Relaxed surfaces of Mg3Pt2Al (Fd-3m)

Miller indices refer to the conventional cell with roughly a = 11.8 Å. A slab's termination, or an adsorbate's site, needn't be the most stable one. Unless it was free, the lattice is the bulk crystal's, which may come from another functional.

A (331) slab (16 Al, 48 Mg and 32 Pt atoms), relaxed in r2SCAN with the first 41 atoms held:
96
Lattice="8.351 0 0 4.1755 18.2005 0 0 0 26.3999" pbc="T T F"
Mg 2.088 1.796 11.112
Pt 10.439 13.462 11.1
Pt 6.263 7.449 11.331
Al 6.263 10.058 11.309
Pt 6.263 12.667 11.287
Mg 6.263 0.12 11.507
Pt 2.088 6.655 11.518
Mg 3.74 8.721 12.071
Mg 8.786 8.721 12.071
Pt 8.928 15.887 12.08
Pt 11.949 15.887 12.08
Mg 6.263 15.447 12.184
Mg 4.611 2.774 12.579
Mg 7.916 2.774 12.579
Al 2.088 4.311 12.664
Mg 4.611 5.847 12.749
Mg 7.916 5.847 12.749
Al 4.175 13.411 12.664
Al 8.351 13.411 12.664
Mg 10.439 11.375 13.144
Pt 4.753 10.934 13.248
Pt 7.774 10.934 13.248
Mg 4.611 18.101 13.256
Mg 7.916 18.101 13.256
Pt 2.088 1.967 13.809
Mg 6.263 8.501 13.821
Pt 6.263 1.172 13.997
Pt 10.439 14.155 14.04
Al 10.439 16.764 14.019
Mg 2.088 6.826 14.216
Pt 6.263 13.36 14.228
Pt 3.598 4.392 14.789
Pt 8.928 4.392 14.789
Mg 4.611 15.427 14.781
Mg 7.916 15.427 14.781
Mg 6.263 3.952 14.893
Mg 3.74 9.479 15.288
Mg 8.786 9.479 15.288
Al 4.175 1.916 15.373
Al 8.351 1.916 15.373
Al 6.263 11.016 15.373
Mg 3.987 7.713 7.35
Mg 8.541 7.713 7.35
Mg 4.554 4.841 7.845
Mg 7.975 4.841 7.846
Pt 2.089 6.062 8.441
Pt 6.264 6.757 8.473
Al 2.09 3.449 8.609
Pt 2.088 0.956 8.772
Mg 6.264 11.248 8.812
Pt 10.441 18.067 9.027
Mg 4.601 1.97 9.198
Mg 7.928 1.97 9.195
Mg 2.088 8.812 9.432
Pt 4.75 9.137 9.473
Pt 7.777 9.137 9.473
Mg 4.605 17.34 9.888
Mg 7.923 17.343 9.895
Al 4.137 6.693 10.011
Al 8.39 6.692 10.012
Mg 4.549 14.22 9.967
Mg 7.978 14.22 9.967
Al 10.439 15.788 9.982
Mg 6.263 4.657 10.377
Pt 3.621 4.204 10.535
Pt 8.906 4.203 10.534
Mg 3.68 11.377 10.493
Mg 8.845 11.377 10.493
Mg 3.728 12.566 15.473
Mg 8.797 12.566 15.473
Mg 4.637 6.572 15.949
Pt 8.89 17.627 15.925
Pt 11.986 17.626 15.924
Mg 6.263 18.001 15.867
Mg 7.892 6.573 15.951
Pt 6.263 8.614 16.541
Mg 10.441 15.329 16.458
Al 2.087 5.295 16.652
Pt 2.088 7.943 16.68
Pt 2.087 2.667 16.926
Pt 6.264 1.925 16.956
Mg 6.26 13.222 17.04
Pt 4.719 10.977 17.332
Pt 7.805 10.978 17.334
Mg 4.649 3.948 17.576
Mg 7.881 3.949 17.576
Mg 10.438 10.809 17.685
Al 10.438 17.812 17.862
Mg 0.337 1.043 18.033
Mg 3.838 1.044 18.033
Al 4.166 8.622 18.002
Al 8.359 8.622 18.003
Pt 3.621 6.219 18.439
Pt 8.91 6.22 18.444
Mg 6.265 6.527 18.685
Mg 2.09 4.157 19.226

A (211) slab (20 Al, 60 Mg and 40 Pt atoms), relaxed in r2SCAN with the first 57 atoms held:
120
Lattice="8.351 0 0 0 20.4556 0 0 0 28.3328" pbc="T T F"
Mg 0.435 2.912 11.53
Mg 3.74 2.912 11.53
Mg 0.435 8.026 11.53
Mg 3.74 8.026 11.53
Pt 0.577 15.106 11.612
Pt 3.598 15.106 11.612
Pt 6.263 1.469 11.818
Mg 6.263 9.731 11.981
Mg 6.263 14.845 11.981
Pt 2.088 0.998 12.484
Al 6.263 6.819 12.484
Pt 2.088 12.639 12.484
Al 2.088 17.046 12.484
Mg 6.263 3.906 12.987
Mg 6.263 19.248 12.987
Pt 6.263 12.168 13.15
Mg 0.435 5.611 13.438
Mg 3.74 5.611 13.438
Mg 0.435 10.725 13.438
Mg 3.74 10.725 13.438
Pt 0.577 18.987 13.356
Pt 3.598 18.987 13.356
Al 0 13.637 13.689
Al 4.175 13.637 13.689
Mg 4.611 1.208 13.941
Mg 7.916 1.208 13.941
Mg 4.611 16.549 13.941
Mg 7.916 16.549 13.941
Pt 4.753 8.288 14.023
Pt 7.774 8.288 14.023
Pt 2.088 15.106 14.228
Mg 2.088 2.912 14.392
Mg 2.088 8.026 14.392
Al 2.088 0 14.895
Pt 6.263 5.821 14.895
Al 6.263 10.228 14.895
Pt 6.263 14.635 14.895
Mg 2.088 12.429 15.397
Mg 2.088 17.543 15.397
Pt 2.088 5.35 15.561
Mg 4.611 3.906 15.849
Mg 7.916 3.906 15.849
Pt 4.753 12.168 15.767
Pt 7.774 12.168 15.767
Mg 4.611 19.248 15.849
Mg 7.916 19.248 15.849
Al 0 6.819 16.1
Al 4.175 6.819 16.1
Pt 0.577 1.469 16.433
Pt 3.598 1.469 16.433
Mg 0.435 9.731 16.351
Mg 3.74 9.731 16.351
Mg 0.435 14.845 16.351
Mg 3.74 14.845 16.351
Pt 6.263 8.288 16.639
Mg 6.263 1.208 16.803
Mg 6.263 16.549 16.803
Mg 6.263 2.585 7.433
Pt 2.088 5.841 7.985
Mg 0.432 3.852 8.422
Mg 3.743 3.852 8.422
Pt 6.263 5.172 8.463
Mg 0.109 19.466 8.687
Mg 4.067 19.466 8.687
Al 4.232 6.729 8.839
Al 8.294 6.729 8.839
Mg 4.546 9.617 9.171
Mg 7.981 9.617 9.171
Pt 4.736 1.512 9.33
Pt 7.791 1.512 9.33
Mg 2.088 1.234 9.458
Pt 2.088 8.27 9.47
Mg 2.088 16.452 9.709
Pt 6.263 7.759 10.011
Al 6.263 3.427 10.156
Al 2.088 13.677 10.218
Pt 6.263 19.507 10.198
Pt 2.088 18.952 10.495
Mg 2.088 5.599 10.564
Mg 2.088 10.695 10.581
Pt 4.725 5.341 11.011
Pt 7.801 5.341 11.011
Mg 4.596 12.445 11.028
Mg 7.93 12.445 11.028
Mg 4.654 17.497 10.966
Mg 7.873 17.497 10.966
Al 0.041 20.452 11.331
Al 4.135 20.452 11.331
Al 2.088 3.374 17.29
Pt 2.088 7.848 17.255
Al 6.263 13.672 17.305
Pt 2.088 19.459 17.305
Mg 6.263 10.736 17.7
Pt 6.263 18.953 17.845
Mg 6.263 5.562 17.877
Pt 0.54 5.294 18.168
Pt 3.635 5.294 18.168
Mg 0.452 12.57 18.271
Mg 3.724 12.57 18.271
Mg 0.448 17.543 18.331
Mg 3.728 17.543 18.331
Al 0.04 20.447 18.45
Al 4.136 20.447 18.45
Mg 4.51 7.963 18.65
Mg 8.016 7.963 18.65
Pt 4.787 15.147 18.726
Pt 7.739 15.147 18.726
Mg 4.646 2.911 18.828
Mg 7.88 2.911 18.828
Mg 2.088 14.985 19.208
Pt 2.088 1.5 19.281
Al 2.088 6.747 19.467
Pt 6.263 0.932 19.607
Al 6.263 16.99 19.749
Mg 2.088 3.987 20.069
Pt 4.767 18.995 20.329
Pt 7.759 18.995 20.329
Mg 2.088 19.156 20.356
Mg 0.146 0.98 21.1
Mg 4.03 0.98 21.1
